Relaxed structures: Fm-3m ZrO2(111) on P63/m Ba4Ta2O9(0001)

6 cells of ZrO2(111) on 2 of Ba4Ta2O9(0001), with [1-21] along [11-20]; the film is strained by −2.5% and −2.5% in the plane and +2.9% along its normal. The learned potential PET-MAD placed the film on the substrate, for up to three pairs of terminations. DFT then relaxed up to 6 Å on each side of the interface, with the rest of the substrate held and the rest of the film rigid, and the same atoms of each slab alone.

The interface (24 Ba, 138 O, 12 Ta and 42 Zr atoms), relaxed in r2SCAN+rVV10:
216
Lattice="6.0695 0 0 0 10.5126 0 0 0 60.48" pbc="T T F"
Ba 0.036 10.47 7.023
O 2.014 10.033 8.34
O 5.711 1.758 8.508
O 2.607 7.179 8.535
O 4.799 9.132 8.501
O 1.551 4.026 8.559
O 4.758 4.54 8.59
Ba 0.042 6.808 8.854
Ba 3.032 1.915 8.981
Ta 3.088 8.76 9.343
Ta 6.051 3.471 9.364
Ba 3.043 5.264 10.681
O 0.258 5 10.844
O 4.215 7.766 10.838
O 1.602 8.309 10.807
O 3.35 10.291 10.842
Ba 6.066 0.001 10.939
O 1.175 2.469 10.872
O 4.607 2.931 10.885
Ta 0 3.504 12.335
Ta 3.035 8.761 12.335
Ba 3.035 1.752 12.782
Ba 0 7.008 12.782
O 5.654 1.862 13.179
O 1.63 3.966 13.179
O 4.855 4.685 13.179
O 2.619 7.118 13.179
O 4.665 9.222 13.179
O 1.82 9.941 13.179
Ba 0 0 14.953
Ba 3.035 5.256 14.953
O 4.249 0.571 16.727
O 1.405 1.291 16.727
O 3.45 3.394 16.727
O 1.214 5.827 16.727
O 4.439 6.547 16.727
O 0.415 8.651 16.727
Ba 0 3.504 17.124
Ba 3.035 8.761 17.124
Ta 3.035 1.752 17.571
Ta 0 7.008 17.571
Ba 0 0 19.057
O 2.745 0.235 19.057
O 4.494 2.26 19.057
O 1.866 2.762 19.057
Ba 3.035 5.256 19.057
O 5.779 5.491 19.057
O 1.459 7.516 19.057
O 4.9 8.018 19.057
Ta 3.035 1.752 20.543
Ta 0 7.008 20.543
Ba 0 3.504 20.991
Ba 3.035 8.761 20.991
O 4.249 0.571 21.388
O 1.405 1.291 21.388
O 3.45 3.394 21.388
O 1.214 5.827 21.388
O 4.439 6.547 21.388
O 0.415 8.651 21.388
Ba 0 0 23.162
Ba 3.035 5.256 23.162
O 5.654 1.862 24.936
O 1.63 3.966 24.936
O 4.855 4.685 24.936
O 2.619 7.118 24.936
O 4.665 9.222 24.936
O 1.82 9.941 24.936
Ba 3.035 1.752 25.332
Ba 0 7.008 25.332
Ta 6.069 3.503 25.79
Ta 3.035 8.764 25.77
Ba 3.027 5.264 27.168
O 1.57 8.212 27.233
O 1.17 2.502 27.289
O 4.632 3.048 27.314
O 0.314 5.032 27.273
O 4.2 7.737 27.254
O 3.304 10.261 27.268
Ba 0.004 0.009 27.413
Ta 0.043 3.504 28.783
Ta 3.015 8.749 28.759
Ba 6.065 7.175 29.122
Ba 3.065 1.581 29.232
O 1.727 9.839 29.533
O 5.624 1.938 29.623
O 1.746 3.877 29.617
O 2.642 7.043 29.603
O 4.585 9.275 29.593
O 5.04 4.795 29.744
Ba 3.081 5.22 31.089
O 4.043 0.052 33.703
O 1.082 1.799 33.748
O 4.022 3.583 33.661
O 1.111 5.305 33.705
O 4.032 7.002 33.659
O 1.072 8.795 33.749
Zr 2.067 0.042 34.507
Zr 5.09 1.789 34.524
Zr 5.091 8.816 34.526
Zr 2.054 3.538 34.569
Zr 5.077 5.302 34.582
Zr 2.059 7.058 34.561
O 6.061 0.044 35.285
O 3.113 1.811 35.34
O 6.06 3.556 35.291
O 6.058 7.044 35.295
O 3.115 8.788 35.331
O 3.101 5.298 35.373
O 2.036 0.041 36.706
O 2.021 3.542 36.74
O 2.023 7.059 36.736
O 5.125 1.796 36.758
O 5.122 5.299 36.783
O 5.123 8.805 36.758
Zr 0.039 0.044 37.521
Zr 3.07 1.79 37.522
Zr 0.033 3.542 37.539
Zr 3.063 5.301 37.541
Zr 0.034 7.058 37.537
Zr 3.069 8.809 37.521
O 4.066 0.044 38.287
O 1.065 1.787 38.315
O 4.061 3.544 38.291
O 1.063 5.301 38.32
O 4.062 7.056 38.291
O 1.065 8.811 38.315
O 0.036 0.044 39.785
O 3.07 1.796 39.785
O 0.036 3.548 39.785
O 3.07 5.3 39.785
O 0.036 7.052 39.785
O 3.07 8.804 39.785
Zr 4.082 0.043 40.557
Zr 1.047 1.795 40.557
Zr 4.082 3.547 40.557
Zr 1.047 5.3 40.557
Zr 4.082 7.052 40.557
Zr 1.047 8.804 40.557
O 2.059 0.043 41.328
O 5.093 1.795 41.328
O 2.059 3.547 41.328
O 5.093 5.299 41.328
O 2.059 7.051 41.328
O 5.093 8.804 41.328
O 4.082 0.044 42.803
O 1.047 1.796 42.803
O 4.082 3.548 42.803
O 1.047 5.3 42.803
O 4.082 7.052 42.803
O 1.047 8.804 42.803
Zr 2.058 0.043 43.575
Zr 5.093 1.795 43.575
Zr 2.058 3.547 43.575
Zr 5.093 5.3 43.575
Zr 2.058 7.052 43.575
Zr 5.093 8.804 43.575
O 0.035 0.043 44.346
O 3.07 1.795 44.346
O 0.035 3.547 44.346
O 3.07 5.299 44.346
O 0.035 7.051 44.346
O 3.07 8.804 44.346
O 2.059 0.044 45.822
O 5.093 1.796 45.822
O 2.059 3.548 45.822
O 5.093 5.3 45.822
O 2.059 7.052 45.822
O 5.093 8.804 45.822
Zr 0.035 0.043 46.594
Zr 3.07 1.795 46.594
Zr 0.035 3.547 46.594
Zr 3.07 5.3 46.594
Zr 0.035 7.052 46.594
Zr 3.07 8.804 46.594
O 4.082 0.043 47.365
O 1.047 1.795 47.365
O 4.082 3.547 47.365
O 1.047 5.299 47.365
O 4.082 7.051 47.365
O 1.047 8.804 47.365
O 0.033 0.042 48.836
O 3.068 1.794 48.836
O 0.033 3.546 48.836
O 3.068 5.298 48.836
O 0.033 7.05 48.836
O 3.068 8.802 48.836
Zr 4.082 0.041 49.605
Zr 1.048 1.793 49.605
Zr 4.082 3.545 49.605
Zr 1.048 5.297 49.605
Zr 4.082 7.049 49.605
Zr 1.048 8.802 49.605
O 2.056 0.041 50.383
O 5.09 1.793 50.383
O 2.056 3.545 50.383
O 5.09 5.297 50.383
O 2.056 7.05 50.383
O 5.09 8.802 50.383
O 4.079 0.042 51.804
O 1.044 1.794 51.804
O 4.079 3.546 51.804
O 1.044 5.298 51.804
O 4.079 7.05 51.804
O 1.044 8.802 51.804
Zr 2.058 0.038 52.583
Zr 5.093 1.79 52.583
Zr 2.058 3.542 52.583
Zr 5.093 5.294 52.583
Zr 2.058 7.046 52.583
Zr 5.093 8.798 52.583
O 0.032 0.043 53.425
O 3.067 1.795 53.425
O 0.032 3.548 53.425
O 3.067 5.3 53.425
O 0.032 7.052 53.425
O 3.067 8.804 53.425

The strained slab of Fm-3m ZrO2(111) alone (84 O and 42 Zr atoms), relaxed in r2SCAN+rVV10:
126
Lattice="6.0695 0 0 0 10.5126 0 0 0 33.6" pbc="T T F"
O 4.084 0.052 6.941
O 1.049 1.804 6.941
O 4.084 3.557 6.941
O 1.049 5.309 6.941
O 4.084 7.061 6.941
O 1.049 8.813 6.941
Zr 2.061 0.052 7.777
Zr 5.095 1.804 7.777
Zr 2.061 3.556 7.777
Zr 5.095 5.308 7.777
Zr 2.061 7.06 7.777
Zr 5.095 8.812 7.777
O 0.038 0.052 8.553
O 3.072 1.804 8.553
O 0.038 3.556 8.553
O 3.072 5.309 8.553
O 0.038 7.061 8.553
O 3.072 8.813 8.553
O 2.06 0.052 9.976
O 5.095 1.805 9.976
O 2.06 3.557 9.976
O 5.095 5.309 9.976
O 2.06 7.061 9.976
O 5.095 8.813 9.976
Zr 0.037 0.052 10.755
Zr 3.071 1.804 10.755
Zr 0.037 3.556 10.755
Zr 3.071 5.309 10.755
Zr 0.037 7.061 10.755
Zr 3.071 8.813 10.755
O 4.083 0.053 11.53
O 1.048 1.805 11.53
O 4.083 3.557 11.53
O 1.048 5.309 11.53
O 4.083 7.061 11.53
O 1.048 8.813 11.53
O 0.035 0.053 13.009
O 3.07 1.805 13.009
O 0.035 3.557 13.009
O 3.07 5.31 13.009
O 0.035 7.062 13.009
O 3.07 8.814 13.009
Zr 4.081 0.053 13.781
Zr 1.046 1.805 13.781
Zr 4.081 3.557 13.781
Zr 1.046 5.309 13.781
Zr 4.081 7.061 13.781
Zr 1.046 8.813 13.781
O 2.058 0.053 14.552
O 5.093 1.805 14.552
O 2.058 3.557 14.552
O 5.093 5.309 14.552
O 2.058 7.061 14.552
O 5.093 8.813 14.552
O 4.082 0.053 16.027
O 1.047 1.805 16.027
O 4.082 3.557 16.027
O 1.047 5.31 16.027
O 4.082 7.062 16.027
O 1.047 8.814 16.027
Zr 2.058 0.053 16.8
Zr 5.093 1.805 16.8
Zr 2.058 3.557 16.8
Zr 5.093 5.309 16.8
Zr 2.058 7.061 16.8
Zr 5.093 8.813 16.8
O 0.035 0.053 17.571
O 3.07 1.805 17.571
O 0.035 3.557 17.571
O 3.07 5.309 17.571
O 0.035 7.061 17.571
O 3.07 8.813 17.571
O 2.058 0.053 19.046
O 5.093 1.805 19.046
O 2.058 3.557 19.046
O 5.093 5.31 19.046
O 2.058 7.062 19.046
O 5.093 8.814 19.046
Zr 0.035 0.053 19.818
Zr 3.07 1.805 19.818
Zr 0.035 3.557 19.818
Zr 3.07 5.309 19.818
Zr 0.035 7.061 19.818
Zr 3.07 8.813 19.818
O 4.082 0.053 20.589
O 1.047 1.805 20.589
O 4.082 3.557 20.589
O 1.047 5.309 20.589
O 4.082 7.061 20.589
O 1.047 8.813 20.589
O 0.033 0.051 22.06
O 3.067 1.803 22.06
O 0.033 3.555 22.06
O 3.067 5.308 22.06
O 0.033 7.06 22.06
O 3.067 8.812 22.06
Zr 4.082 0.051 22.829
Zr 1.047 1.803 22.829
Zr 4.082 3.555 22.829
Zr 1.047 5.307 22.829
Zr 4.082 7.059 22.829
Zr 1.047 8.811 22.829
O 2.055 0.051 23.608
O 5.09 1.803 23.608
O 2.055 3.555 23.608
O 5.09 5.307 23.608
O 2.055 7.059 23.608
O 5.09 8.811 23.608
O 4.079 0.052 25.029
O 1.044 1.804 25.029
O 4.079 3.556 25.029
O 1.044 5.308 25.029
O 4.079 7.06 25.029
O 1.044 8.812 25.029
Zr 2.058 0.048 25.808
Zr 5.092 1.8 25.808
Zr 2.058 3.552 25.808
Zr 5.092 5.304 25.808
Zr 2.058 7.056 25.808
Zr 5.092 8.808 25.808
O 0.032 0.053 26.65
O 3.066 1.805 26.65
O 0.032 3.557 26.65
O 3.066 5.309 26.65
O 0.032 7.061 26.65
O 3.066 8.813 26.65
